Relaxed point defects in NaCs11Mg2Ge16 (P21)

Each is one defect in a periodic cell, named by the atoms that it adds and removes. Nearby atoms may have rearranged, and its site needn't be the most stable one. Unless it was free, the lattice is the bulk crystal's, which may come from another functional.

Ge in place of one Cs atom (Cs21Ge33Mg4Na2, charge -2, atomic moments summing to 0.3 μB), loosely relaxed in r2SCAN:
60
Lattice="0.0357 0 13.4026 13.4696 0 0.0006 0 13.8703 0" pbc="T T T"
Na 1.476 5.399 0.135
Cs 9.26 6.155 0.163
Cs 11.421 13.431 0.236
Ge 12.673 7.483 0.747
Ge 11.331 9.623 0.835
Ge 7.698 0.545 0.862
Cs 7.716 10.636 0.966
Ge 9.186 2.545 1.061
Ge 13.329 9.514 2.375
Cs 3.035 2.125 2.545
Ge 7.122 2.543 2.507
Cs 3.664 8.939 2.512
Ge 11.141 8.092 2.824
Ge 9.201 0.983 3.018
Mg 0.081 6.839 3.263
Mg 6.673 13.827 3.372
Ge 2.499 5.653 3.728
Ge 4.215 12.621 3.682
Cs 10.157 4.486 3.991
Cs 10.376 11.51 4.088
Ge 0.331 4.195 4.194
Ge 6.37 11.231 4.363
Ge 2.326 4.163 5.732
Ge 4.254 11.179 5.728
Cs 5.923 3.389 5.838
Ge 0.907 6.219 5.817
Ge 5.623 13.278 5.866
Cs 0.754 10.053 5.965
Cs 2.196 0.546 6.43
Cs 4.405 7.497 6.393
Cs 8.967 0.644 6.828
Cs 11.009 7.5 6.821
Ge 12.425 13.145 7.54
Ge 7.583 6.457 7.703
Ge 10.919 11.146 7.723
Cs 12.685 3.248 7.759
Ge 9.056 4.408 7.779
Cs 7.271 10.321 7.813
Ge 6.957 4.398 9.204
Ge 12.89 11.193 9.304
Cs 2.833 4.799 9.373
Cs 3.328 11.722 9.399
Ge 10.807 12.802 9.618
Ge 9.031 5.916 9.816
Ge 4.009 8.348 9.936
Mg 13.366 13.809 10.073
Ge 2.293 1.31 10.193
Mg 6.384 6.939 10.326
Cs 9.8 2.349 10.871
Cs 9.965 9.348 10.864
Ge 6.053 9.705 11.115
Ge 0.131 2.398 11.36
Ge 3.992 6.714 12.017
Ge 3.868 9.293 12.318
Ge 1.269 0.238 12.397
Ge 2.412 2.469 12.411
Cs 5.866 3.692 12.684
Na 0.827 9.767 12.709
Ge 6.034 7.883 13.068
Cs 4.518 12.926 13.209

Ge in place of one Na atom (Cs22Ge33Mg4Na, charge +1), relaxed in r2SCAN:
60
Lattice="0.0357 0 13.4026 13.4696 0 0.0006 0 13.8703 0" pbc="T T T"
Cs 2.253 6.193 0.008
Cs 4.476 13.012 0.007
Ge 0.119 2.64 0.139
Cs 9.176 6.232 0.128
Cs 11.188 13.263 0.233
Ge 12.517 7.549 0.746
Ge 7.73 0.524 0.804
Ge 9.235 2.529 0.921
Ge 11.157 9.675 0.874
Cs 7.505 10.384 1.036
Ge 13.252 9.627 2.286
Ge 7.166 2.591 2.369
Cs 3.298 2.418 2.683
Cs 3.55 9.32 2.66
Ge 11.108 8.18 2.877
Ge 9.233 1.066 2.951
Mg 0.099 6.998 3.27
Mg 6.738 0.029 3.36
Cs 10.345 4.505 3.777
Ge 2.63 5.943 3.79
Ge 4.227 12.821 3.77
Cs 10.305 11.575 4.096
Ge 0.515 4.408 4.174
Ge 6.344 11.345 4.379
Cs 6.09 3.607 5.643
Ge 2.473 4.402 5.754
Ge 1.019 6.442 5.84
Cs 0.753 10.283 5.795
Ge 4.284 11.374 5.814
Ge 5.717 13.431 5.895
Cs 2.282 0.713 6.421
Cs 4.484 7.715 6.538
Cs 11.109 7.6 6.743
Cs 9.057 0.764 6.775
Cs 12.726 3.502 7.545
Ge 9.163 4.464 7.633
Ge 7.739 6.524 7.594
Ge 12.522 13.269 7.631
Cs 7.438 10.474 7.758
Ge 11.101 11.227 7.759
Ge 7.104 4.429 9.08
Cs 3.302 4.77 9.26
Ge 13.005 11.208 9.37
Cs 3.368 11.494 9.387
Ge 9.226 5.889 9.71
Ge 10.85 12.808 9.688
Mg 6.702 7.015 10.102
Mg 13.315 13.753 10.13
Ge 4.167 8.029 10.427
Ge 2.391 1.209 10.452
Cs 9.815 2.346 10.775
Cs 10.095 9.296 10.832
Ge 0.275 2.558 11.034
Ge 6.155 9.63 11.089
Ge 2.493 2.645 12.451
Cs 6.115 3.689 12.536
Ge 4.029 9.479 12.458
Ge 1.103 0.443 12.58
Ge 5.629 7.537 12.616
Na 0.569 9.886 12.647

Ge in place of one Na atom (Cs22Ge33Mg4Na, charge -1, atomic moments summing to 0.7 μB), loosely relaxed in r2SCAN:
60
Lattice="0.0357 0 13.4026 13.4696 0 0.0006 0 13.8703 0" pbc="T T T"
Cs 9.19 6.229 0.089
Ge 0.139 2.619 0.21
Cs 11.33 13.451 0.318
Ge 12.51 7.672 0.733
Ge 7.759 0.485 0.866
Ge 11.129 9.786 0.877
Ge 9.143 2.573 0.994
Cs 7.46 10.425 0.99
Ge 13.198 9.716 2.319
Ge 7.017 2.558 2.351
Cs 2.993 2.292 2.621
Cs 3.51 9.292 2.626
Ge 11.06 8.241 2.852
Ge 9.147 1.146 3.046
Mg 0.066 7.059 3.268
Mg 6.672 0.018 3.365
Cs 10.3 4.553 3.807
Ge 2.577 5.954 3.772
Ge 4.204 12.77 3.782
Cs 10.245 11.651 4.102
Ge 0.435 4.481 4.207
Ge 6.334 11.295 4.355
Cs 6.033 3.544 5.643
Ge 2.418 4.434 5.753
Cs 0.713 10.345 5.806
Ge 4.283 11.297 5.808
Ge 0.999 6.501 5.854
Ge 5.723 13.348 5.905
Cs 2.336 0.701 6.522
Cs 4.415 7.649 6.616
Cs 11.123 7.661 6.754
Cs 9.027 0.75 6.915
Cs 12.816 3.427 7.628
Ge 9.241 4.468 7.607
Ge 7.749 6.486 7.558
Ge 12.531 13.26 7.611
Cs 7.402 10.42 7.756
Ge 10.998 11.285 7.767
Ge 7.196 4.381 9.064
Cs 3.312 4.548 9.311
Ge 12.988 11.234 9.308
Cs 3.304 11.404 9.38
Ge 9.268 5.926 9.663
Ge 10.942 12.878 9.712
Mg 6.706 6.947 10.096
Mg 0.067 13.819 10.089
Ge 2.616 1.042 10.282
Ge 4.153 7.911 10.443
Cs 10.102 9.382 10.823
Cs 10.199 2.505 10.92
Ge 0.426 2.574 11.053
Ge 6.141 9.529 11.077
Ge 2.615 2.509 12.382
Cs 6.099 3.52 12.438
Ge 4.024 9.389 12.455
Ge 1.173 0.425 12.57
Ge 5.612 7.438 12.632
Na 0.552 10.063 12.657
Cs 4.536 13.084 13.192
Cs 2.107 5.984 13.319

Ge in place of one Na atom (Cs22Ge33Mg4Na, charge -2, atomic moments summing to 0.4 μB), loosely relaxed in r2SCAN:
60
Lattice="0.0357 0 13.4026 13.4696 0 0.0006 0 13.8703 0" pbc="T T T"
Cs 9.208 6.213 0.054
Ge 0.192 2.669 0.318
Cs 11.326 13.53 0.268
Ge 12.532 7.697 0.722
Ge 7.747 0.477 0.873
Ge 11.136 9.807 0.876
Ge 9.089 2.591 1
Cs 7.462 10.456 0.961
Ge 6.955 2.545 2.341
Ge 13.196 9.724 2.331
Cs 2.964 2.29 2.603
Cs 3.5 9.291 2.607
Ge 11.06 8.238 2.835
Ge 9.111 1.165 3.051
Mg 0.068 7.065 3.276
Mg 6.65 0.01 3.365
Cs 10.327 4.54 3.794
Ge 2.574 5.978 3.805
Ge 4.203 12.75 3.784
Cs 10.262 11.675 4.083
Ge 0.435 4.496 4.236
Ge 6.34 11.271 4.328
Cs 6.016 3.493 5.674
Ge 2.414 4.453 5.783
Cs 0.717 10.337 5.814
Ge 4.296 11.258 5.792
Ge 0.991 6.516 5.886
Ge 5.735 13.306 5.905
Cs 2.361 0.698 6.555
Cs 4.4 7.641 6.657
Cs 11.121 7.671 6.742
Cs 9.041 0.727 6.938
Ge 7.756 6.484 7.543
Ge 9.259 4.468 7.592
Ge 12.568 13.221 7.573
Cs 12.86 3.381 7.719
Cs 7.398 10.399 7.743
Ge 10.987 11.271 7.753
Ge 7.217 4.385 9.057
Ge 13.012 11.225 9.277
Cs 3.296 4.525 9.367
Cs 3.348 11.476 9.378
Ge 9.287 5.94 9.639
Ge 11.012 12.893 9.689
Mg 0.195 13.852 10.043
Mg 6.718 6.938 10.099
Ge 2.687 1.051 10.221
Ge 4.17 7.931 10.433
Cs 10.105 9.417 10.811
Cs 10.162 2.479 10.931
Ge 6.171 9.525 11.071
Ge 0.245 2.494 11.189
Cs 6.034 3.355 12.33
Ge 2.551 2.524 12.387
Ge 4.054 9.402 12.447
Ge 1.123 0.427 12.612
Ge 5.623 7.431 12.625
Na 0.504 10.18 12.641
Cs 4.485 13.135 13.152
Cs 2.108 5.95 13.344

Ge in place of one Mg atom (Cs22Ge33Mg3Na2, charge +2), relaxed in r2SCAN:
60
Lattice="0.0357 0 13.4026 13.4696 0 0.0006 0 13.8703 0" pbc="T T T"
Cs 9.04 6.304 0.132
Cs 11.43 13.229 0.177
Ge 12.489 7.437 0.688
Ge 8.047 0.653 0.799
Ge 11.207 9.604 0.783
Ge 9.485 2.704 0.979
Cs 7.55 10.289 1.01
Na 12.396 3.459 1.532
Ge 13.275 9.499 2.236
Ge 7.397 2.683 2.39
Cs 3.404 2.366 2.57
Cs 3.625 9.226 2.635
Ge 11.084 8.158 2.824
Ge 9.485 1.18 2.983
Mg 0.024 6.876 3.198
Mg 6.943 0.075 3.301
Ge 4.416 12.822 3.611
Ge 2.513 5.808 3.714
Cs 10.358 11.572 3.987
Ge 0.368 4.263 4.143
Cs 9.924 4.822 4.115
Ge 6.515 11.371 4.313
Cs 6.019 3.54 5.679
Ge 2.363 4.26 5.674
Cs 0.825 10.22 5.701
Ge 4.401 11.39 5.678
Ge 0.9 6.301 5.761
Ge 5.819 13.459 5.794
Cs 2.346 0.636 6.285
Cs 4.384 7.652 6.522
Cs 9.132 0.831 6.72
Cs 11.117 7.633 6.826
Ge 7.706 6.517 7.573
Ge 12.625 13.364 7.624
Ge 9.143 4.46 7.717
Cs 7.422 10.475 7.732
Cs 12.799 3.427 7.81
Ge 11.167 11.369 7.767
Ge 7.041 4.454 9.094
Cs 3.25 4.71 9.243
Ge 13.098 11.285 9.352
Cs 3.378 11.62 9.373
Ge 9.144 5.933 9.743
Ge 10.952 12.894 9.719
Ge 2.151 1.314 10.092
Mg 6.622 7.037 10.082
Ge 13.416 13.798 10.082
Ge 4.087 8.052 10.395
Cs 9.71 2.341 10.783
Cs 10.113 9.304 10.792
Ge 6.092 9.632 11.079
Ge 13.43 2.131 11.523
Ge 1.361 13.758 12.25
Ge 2.275 2.203 12.417
Ge 3.966 9.491 12.44
Cs 6.029 3.65 12.551
Ge 5.537 7.531 12.59
Na 0.831 9.867 12.765
Cs 4.819 13.049 13.228
Cs 2.255 6.02 13.282

Ge in place of one Mg atom (Cs22Ge33Mg3Na2, charge -2), loosely relaxed in r2SCAN:
60
Lattice="0.0357 0 13.4026 13.4696 0 0.0006 0 13.8703 0" pbc="T T T"
Cs 11.266 13.165 0.129
Na 12.944 3.224 0.743
Ge 12.422 7.484 0.702
Ge 7.853 0.573 0.766
Ge 9.419 2.55 0.938
Ge 11.064 9.598 0.862
Cs 7.398 10.549 0.995
Ge 7.292 2.629 2.309
Ge 13.17 9.556 2.259
Cs 3.364 2.351 2.576
Cs 3.555 9.291 2.656
Ge 11.026 8.106 2.872
Ge 9.314 1.063 2.956
Mg 0.029 6.922 3.188
Mg 6.814 0.039 3.327
Ge 2.582 5.901 3.701
Ge 4.332 12.807 3.736
Cs 10.152 4.597 3.947
Ge 0.477 4.3 4.008
Cs 10.311 11.528 4.114
Ge 6.441 11.338 4.393
Cs 6.121 3.458 5.608
Ge 2.428 4.303 5.625
Ge 0.927 6.307 5.732
Cs 0.755 10.209 5.835
Ge 4.345 11.338 5.779
Ge 5.787 13.4 5.893
Cs 2.392 0.677 6.591
Cs 9.144 0.649 6.846
Cs 4.454 7.538 6.762
Cs 11.11 7.532 6.839
Ge 9.333 4.24 7.482
Ge 7.74 6.28 7.452
Cs 12.837 3.34 7.619
Ge 12.621 13.168 7.682
Cs 7.377 10.264 7.818
Ge 11.09 11.181 7.807
Ge 7.156 4.303 8.925
Cs 3.372 4.678 9.325
Ge 13.024 11.182 9.432
Cs 3.279 11.51 9.411
Ge 9.199 5.758 9.556
Ge 10.939 12.806 9.712
Ge 6.657 7.017 10.126
Mg 13.471 13.856 10.217
Ge 2.45 1.191 10.492
Ge 4.166 8.134 10.483
Cs 9.995 2.402 10.733
Cs 9.969 9.211 10.79
Ge 0.327 2.671 11.139
Ge 6.023 9.759 11.204
Cs 6.115 3.697 12.377
Ge 2.475 2.7 12.472
Ge 3.779 9.62 12.559
Ge 1.067 0.625 12.697
Ge 5.603 7.755 12.699
Na 0.676 10.03 12.663
Cs 2.26 6.266 13.243
Cs 4.438 13.139 13.202
Cs 8.97 6.328 13.397

Ge in place of one Mg atom (Cs22Ge33Mg3Na2, charge +1, atomic moments summing to 0.4 μB), relaxed in r2SCAN:
60
Lattice="0.0357 0 13.4026 13.4696 0 0.0006 0 13.8703 0" pbc="T T T"
Cs 4.76 12.901 0.034
Cs 11.457 13.238 0.036
Ge 12.523 7.616 0.615
Ge 11.16 9.723 0.732
Ge 8.097 0.473 0.978
Ge 9.415 2.605 0.956
Cs 7.508 10.096 1.133
Na 12.325 2.836 1.878
Ge 13.191 9.673 2.22
Cs 3.204 2.328 2.424
Ge 7.326 2.634 2.351
Ge 11.051 8.232 2.742
Cs 3.527 9.299 2.682
Ge 9.453 1.279 3.121
Mg 0.027 7.011 3.111
Mg 6.857 0.101 3.409
Ge 2.539 5.873 3.613
Ge 4.266 12.925 3.814
Cs 10.269 11.668 3.931
Ge 0.382 4.401 3.989
Cs 9.827 4.962 3.957
Ge 6.378 11.405 4.356
Cs 5.988 3.607 5.575
Ge 2.338 4.322 5.573
Cs 0.773 10.489 5.592
Ge 0.908 6.391 5.657
Ge 4.335 11.425 5.827
Ge 5.793 13.466 5.919
Cs 4.293 7.679 6.567
Cs 11.152 7.713 6.737
Cs 8.983 0.887 6.916
Cs 2.533 0.808 6.954
Cs 12.688 3.379 7.313
Ge 7.691 6.522 7.497
Ge 12.504 13.433 7.534
Ge 9.22 4.53 7.566
Ge 11.083 11.398 7.63
Cs 7.398 10.436 7.76
Ge 7.186 4.397 9.016
Cs 3.348 4.599 9.192
Ge 12.995 11.308 9.219
Ge 9.225 5.99 9.601
Cs 3.395 11.533 9.552
Ge 10.94 12.963 9.638
Ge 13.418 13.773 9.97
Mg 6.67 6.945 10.052
Ge 4.131 7.953 10.414
Ge 0.714 2.315 10.499
Cs 10.155 9.348 10.736
Cs 10.465 2.68 10.819
Ge 6.167 9.472 11.153
Ge 2.937 1.561 11.43
Ge 1.413 13.498 12.053
Cs 6.18 3.343 12.379
Ge 4.045 9.299 12.521
Ge 5.564 7.297 12.578
Na 0.922 10.066 12.809
Ge 0.841 1.905 12.965
Cs 2.118 5.77 13.172
Cs 9.176 6.234 13.395

Ge in place of one Mg atom (Cs22Ge33Mg3Na2, charge -1, atomic moments summing to 0.4 μB), relaxed in r2SCAN:
60
Lattice="0.0357 0 13.4026 13.4696 0 0.0006 0 13.8703 0" pbc="T T T"
Cs 8.96 6.292 0.01
Cs 11.252 13.135 0.127
Ge 12.421 7.468 0.695
Ge 7.865 0.574 0.766
Na 12.969 3.163 0.759
Ge 9.433 2.543 0.935
Ge 11.066 9.58 0.851
Cs 7.432 10.532 0.984
Ge 13.181 9.529 2.238
Ge 7.323 2.635 2.321
Cs 3.39 2.351 2.591
Cs 3.547 9.306 2.651
Ge 11.033 8.097 2.865
Ge 9.342 1.053 2.952
Mg 0.033 6.91 3.184
Mg 6.835 0.036 3.331
Ge 2.586 5.892 3.702
Ge 4.332 12.814 3.731
Ge 0.481 4.291 4.018
Cs 10.153 4.599 3.954
Cs 10.325 11.519 4.103
Ge 6.436 11.335 4.387
Cs 6.103 3.467 5.636
Ge 2.431 4.297 5.628
Ge 0.923 6.298 5.725
Cs 0.749 10.215 5.824
Ge 4.344 11.355 5.779
Ge 5.788 13.41 5.886
Cs 2.384 0.682 6.585
Cs 4.438 7.572 6.701
Cs 9.158 0.636 6.825
Cs 11.113 7.551 6.806
Ge 9.295 4.235 7.492
Ge 7.762 6.315 7.485
Cs 12.818 3.329 7.608
Ge 12.624 13.177 7.687
Cs 7.395 10.312 7.82
Ge 11.101 11.183 7.799
Ge 7.155 4.345 8.971
Cs 3.334 4.661 9.326
Ge 13.026 11.192 9.433
Cs 3.267 11.558 9.414
Ge 9.242 5.753 9.547
Ge 10.933 12.799 9.706
Ge 6.726 7.049 10.132
Mg 13.451 13.861 10.227
Ge 2.415 1.225 10.518
Ge 4.179 8.11 10.465
Cs 9.99 2.373 10.73
Cs 10.013 9.222 10.78
Ge 0.298 2.677 11.153
Ge 5.994 9.771 11.189
Cs 6.089 3.662 12.403
Ge 2.435 2.715 12.515
Ge 3.749 9.613 12.513
Ge 1.045 0.622 12.71
Ge 5.56 7.759 12.678
Na 0.649 10.021 12.653
Cs 4.426 13.158 13.231
Cs 2.263 6.261 13.262

One Na vacancy (Cs44Ge64Mg8Na3, charge -1), relaxed in r2SCAN:
119
Lattice="-13.4339 0 13.402 -13.5053 0 -13.4032 0.0357 -13.8703 13.4026" pbc="T T T"
Cs -12.787 -3.615 -7.593
Ge -14.45 -0.716 -5.813
Ge -16.022 -2.657 -5.62
Ge -14.004 -2.725 -4.115
Cs -10.208 -2.519 -4.031
Ge -16.018 -1.04 -3.692
Mg -13.417 -0.119 -3.343
Ge -9.229 -5.912 -2.96
Cs -16.961 -4.489 -2.587
Ge -7.197 -4.345 -2.344
Ge -13.266 -11.226 -2.162
Ge -9.303 -4.41 -0.963
Na -13.156 -3.325 -0.872
Ge -7.776 -6.408 -0.778
Cs -8.646 -0.725 -0.393
Cs -11.302 -7.558 -0.221
Cs -22.633 -0.789 -0.123
Cs -17.822 -7.569 0.114
Cs -2.181 -0.754 0.164
Cs -15.454 -0.241 0.311
Ge -14.469 -6.087 0.571
Ge -15.84 -3.982 0.832
Na -14.017 -10.844 0.938
Cs -19.523 -3.36 0.878
Cs -5.967 -3.506 1.034
Ge -13.742 -4.132 2.235
Cs -10.174 -11.612 2.625
Cs -23.414 -4.735 2.639
Cs -10.008 -4.438 2.576
Ge -15.896 -5.589 2.754
Ge -17.504 -12.732 3.092
Mg -13.461 -6.827 3.07
Mg -20.224 -0.054 3.341
Ge -10.951 -7.936 3.599
Ge -22.696 -1.202 3.732
Ge -9.159 -0.931 3.672
Ge -13.063 -9.514 3.849
Cs -16.779 -9.113 4.021
Cs -16.713 -2.263 4.086
Cs -3.145 -2.283 4.113
Ge -20.568 -2.66 4.32
Ge -7.088 -2.457 4.316
Ge -11.151 -9.557 5.503
Cs -20.915 -10.327 5.617
Ge -12.669 -7.565 5.61
Cs -7.498 -10.464 5.725
Ge -9.189 -2.426 5.7
Cs -12.787 -3.522 5.77
Ge -22.619 -2.649 5.776
Ge -7.709 -0.402 5.85
Ge -21.19 -0.592 5.86
Cs -11.15 -13.306 6.447
Cs -9.231 -6.238 6.525
Cs -22.491 -6.292 6.611
Cs -2.396 -6.281 6.78
Cs -15.793 -6.203 6.821
Cs -17.879 -13.167 6.94
Cs -14.101 -10.638 7.545
Ge -19.14 -7.442 7.545
Ge -5.876 -7.408 7.54
Ge -17.658 -9.467 7.647
Ge -4.37 -9.414 7.636
Cs -19.483 -3.481 7.732
Cs -6.148 -3.448 7.727
Ge -14.359 -0.574 7.673
Ge -15.861 -2.583 7.751
Ge -19.717 -9.515 9.085
Ge -6.416 -9.49 9.093
Cs -10.258 -9.407 9.229
Cs -23.673 -9.263 9.392
Ge -13.933 -2.586 9.378
Cs -10.233 -2.328 9.415
Ge -17.633 -7.972 9.666
Ge -4.362 -7.928 9.671
Ge -16.041 -1.006 9.689
Mg -20.157 -6.939 10.092
Mg -6.93 -6.916 10.065
Ge -10.856 -12.894 10.171
Ge -9.49 -5.977 10.409
Ge -24.545 -12.638 10.577
Cs -3.545 -11.474 10.819
Cs -16.782 -4.541 10.795
Cs -16.71 -11.38 10.863
Ge -7.517 -4.327 11.03
Ge -12.934 -11.504 11.167
Ge -10.695 -11.574 12.282
Ge -12.046 -13.681 12.416
Ge -9.619 -4.491 12.426
Cs -20.932 -10.363 12.458
Ge -24.573 -11.167 12.596
Cs -7.331 -10.244 12.58
Ge -7.996 -6.405 12.601
Ge -25.911 -13.295 12.741
Na -12.834 -4.095 12.694
Cs -11.381 -8.064 13.281
Cs -17.752 -7.662 13.499
Ge -19.173 -13.383 14.232
Ge -14.398 -6.384 14.19
Ge -5.407 -13.22 14.273
Ge -15.778 -4.279 14.273
Ge -17.774 -11.305 14.368
Ge -3.837 -11.266 14.463
Ge -13.715 -4.288 15.723
Ge -19.831 -11.336 15.803
Ge -5.986 -11.144 15.8
Cs -10.854 -11.749 15.904
Ge -15.852 -5.75 16.295
Ge -17.71 -12.79 16.384
Mg -6.58 -13.736 16.734
Mg -13.381 -6.927 16.708
Ge -10.906 -8.09 17.172
Cs -16.742 -9.333 17.283
Ge -13.087 -9.486 17.742
Ge -11.044 -9.529 19.209
Ge -12.423 -7.43 19.277
Cs -11.061 -13.119 20.077
Cs -17.805 -13.16 20.204
Cs -14.169 -10.391 21.175
Mg -13.487 -13.834 23.641

Na in place of one Mg atom (Cs44Ge64Mg7Na5, charge -1), relaxed in r2SCAN:
120
Lattice="-13.4339 0 13.402 -13.5053 0 -13.4032 0.0357 -13.8703 13.4026" pbc="T T T"
Cs -12.807 -3.63 -7.603
Ge -15.986 -2.778 -5.766
Ge -14.418 -0.791 -5.776
Ge -14.063 -2.788 -4.108
Cs -10.294 -2.264 -3.977
Ge -16.119 -1.176 -3.826
Na -13.506 -0.036 -3.095
Ge -9.404 -5.862 -3.006
Cs -16.969 -4.547 -2.647
Ge -7.401 -4.258 -2.414
Ge -13.221 -11.264 -2.195
Ge -9.497 -4.354 -1.008
Na -13.156 -3.948 -1.034
Ge -7.912 -6.309 -0.818
Cs -11.279 -7.651 -0.157
Cs -22.468 -0.654 -0.183
Cs -9.073 -0.634 -0.154
Cs -15.567 -0.67 0.105
Cs -2.206 -0.723 0.149
Cs -17.92 -7.611 0.157
Ge -14.531 -6.405 0.655
Ge -15.874 -4.276 0.816
Na -13.947 -10.796 0.859
Cs -19.459 -3.312 0.876
Cs -6.041 -3.331 0.891
Ge -13.731 -4.337 2.154
Cs -10.014 -11.482 2.616
Cs -23.405 -4.531 2.619
Cs -9.976 -4.538 2.582
Ge -15.882 -5.745 2.835
Mg -13.449 -6.964 3.144
Ge -10.923 -7.985 3.692
Ge -22.569 -1.018 3.679
Ge -9.149 -1.038 3.675
Ge -13.008 -9.611 3.96
Cs -16.746 -9.261 4.04
Cs -16.592 -2.319 4.049
Cs -3.122 -2.332 4.068
Ge -7.067 -2.553 4.294
Ge -20.483 -2.516 4.323
Ge -11.095 -9.598 5.608
Cs -20.864 -10.408 5.715
Cs -7.422 -10.397 5.694
Ge -12.631 -7.619 5.694
Cs -12.766 -3.64 5.744
Ge -22.581 -2.487 5.718
Ge -9.151 -2.528 5.697
Ge -7.683 -0.493 5.838
Ge -21.128 -0.442 5.841
Cs -11.136 -13.231 6.584
Cs -9.142 -6.278 6.565
Cs -22.604 -6.213 6.596
Cs -17.772 -13.242 6.834
Cs -15.831 -6.287 6.835
Cs -2.327 -6.297 6.876
Ge -5.776 -7.426 7.545
Ge -19.248 -7.428 7.569
Cs -14.113 -10.596 7.697
Ge -17.774 -9.464 7.709
Ge -4.317 -9.466 7.674
Cs -19.505 -3.423 7.72
Cs -6.051 -3.447 7.688
Ge -14.3 -0.678 7.676
Ge -15.831 -2.663 7.763
Ge -19.863 -9.492 9.11
Ge -6.404 -9.495 9.075
Cs -23.761 -9.264 9.334
Cs -10.274 -9.266 9.352
Ge -13.906 -2.675 9.399
Cs -10.147 -2.297 9.358
Ge -17.784 -7.978 9.734
Ge -4.32 -7.991 9.708
Ge -15.999 -1.062 9.684
Mg -20.312 -6.891 10.077
Mg -6.839 -6.888 10.055
Mg -13.479 -0.031 10.23
Ge -9.347 -5.833 10.399
Ge -24.515 -12.677 10.537
Ge -10.955 -12.561 10.701
Cs -16.83 -11.521 10.804
Cs -3.505 -11.507 10.795
Cs -16.879 -4.56 10.785
Ge -7.333 -4.235 10.986
Ge -13.014 -11.058 11.288
Ge -9.425 -4.323 12.401
Cs -20.854 -10.297 12.503
Cs -7.374 -10.308 12.489
Ge -24.514 -11.219 12.562
Ge -7.848 -6.281 12.575
Na -12.96 -3.867 12.558
Ge -25.87 -13.337 12.72
Ge -10.856 -10.996 12.65
Ge -12.314 -13.052 12.879
Cs -11.206 -7.578 13.272
Cs -17.853 -7.626 13.57
Ge -14.456 -6.393 14.092
Ge -5.529 -13.252 14.225
Ge -18.957 -13.249 14.216
Ge -15.82 -4.279 14.24
Na -13.746 -10.669 14.268
Ge -17.395 -11.281 14.403
Ge -3.943 -11.303 14.412
Ge -13.683 -4.309 15.602
Ge -19.501 -11.2 15.803
Ge -6.047 -11.205 15.81
Cs -10.005 -11.498 16.033
Ge -15.816 -5.733 16.266
Ge -17.476 -12.787 16.4
Ge -4.042 -12.812 16.41
Mg -13.373 -6.934 16.594
Mg -20.005 -13.806 16.731
Mg -6.575 -13.832 16.734
Ge -10.852 -7.962 17.143
Ge -12.945 -9.57 17.432
Cs -16.702 -9.232 17.418
Ge -11.02 -9.561 19.062
Ge -12.545 -7.574 19.155
Cs -11.063 -13.213 19.93
Cs -17.735 -13.199 20.21
Cs -14.119 -10.548 21.031
